Relaxed structures from a DFT study of these cases:
- bulk polar (Pca21) ZrO2; stress-free
- bulk NiAs-type MoN; stress-free
- a shorted capacitor of polar (Pca21) ZrO2 (001) between N-ended MoN(0001) electrodes; 8 cation planes thick, NiAs-type MoN strained to fit the film, abrupt single-domain model

They can include metastable forms, forms that only their symmetry keeps from distorting, and reference structures, such as a clean host or a free molecule. Many lattices were held, and may come from another functional. Learned potentials proposed many of the starting structures, and made any amorphous part.

A periodic stack of film and electrode (12 Mo, 16 N, 32 O and 16 Zr atoms), relaxed in r2SCAN+rVV10 with its third lattice vector free:
76
Lattice="0 5.0591 0 -5.2694 0 0 0.1024 0.7338 31.4555" pbc="T T T"
Zr -0.175 4.915 0.111
O -1.948 0.956 0.515
O -4.565 1.639 0.567
O -1.28 3.603 1.303
O -3.887 4.026 1.291
Zr -5.089 2.601 2.561
Zr -2.47 4.99 2.587
O -0.651 0.849 3.097
O -3.294 1.679 3.14
O -1.37 3.574 3.804
O -4.006 4.017 3.799
Zr -2.798 2.628 5.109
Zr -0.161 4.957 5.108
O -1.973 0.852 5.631
O -4.612 1.676 5.638
O -1.256 3.573 6.337
O -3.892 4.019 6.336
Zr -5.095 2.622 7.633
Zr -2.457 4.964 7.636
O -0.642 0.846 8.157
O -3.277 1.684 8.15
O -1.362 3.568 8.862
O -3.997 4.017 8.867
Zr -2.797 2.618 10.152
Zr -0.162 4.963 10.162
O -1.998 0.82 10.638
O -4.612 1.684 10.669
O -1.258 3.55 11.393
O -3.901 4.009 11.396
Zr -2.46 4.972 12.643
Zr -5.073 2.637 12.704
O -0.599 0.805 13.059
O -3.237 1.715 13.161
O -1.351 3.596 13.93
O -3.946 4.067 13.917
Zr -0.155 5.071 15.051
Zr -2.825 2.666 15.23
O -4.788 1.92 15.399
O -1.978 0.845 15.525
O -1.261 3.765 16.499
O -3.973 4.299 16.466
O -3.171 2.02 17.307
Zr -5.029 2.883 17.619
Zr -2.482 5.196 17.576
O -0.387 0.889 18.049
N -3.949 3.73 19.282
N -1.307 3.655 19.276
N -0.105 1.066 19.433
N -2.648 1.061 19.578
Mo -3.991 2.14 20.623
Mo -1.365 2.173 20.664
Mo -2.645 4.432 20.708
Mo -0.007 4.488 20.719
N -3.969 5.419 22.133
N -1.344 5.418 22.131
N -2.684 2.854 22.215
N -0.038 2.872 22.207
Mo -4.013 1.893 23.582
Mo -1.325 1.894 23.58
Mo -2.668 4.489 23.596
Mo -0.039 4.495 23.712
N -2.672 1.036 24.979
N -0.042 1.023 25.004
N -3.984 3.528 24.969
N -1.363 3.526 24.979
Mo -3.948 1.833 26.472
Mo -1.405 1.855 26.47
Mo -2.664 4.581 26.472
N -2.685 2.844 27.595
N -4.106 5.264 27.573
N -1.272 5.297 27.609
N -0.034 2.636 27.929
Mo -0.061 4.252 28.662
O -1.34 4.421 30.213
O -4.098 4.62 30.22
Zr -2.697 3.489 31.45
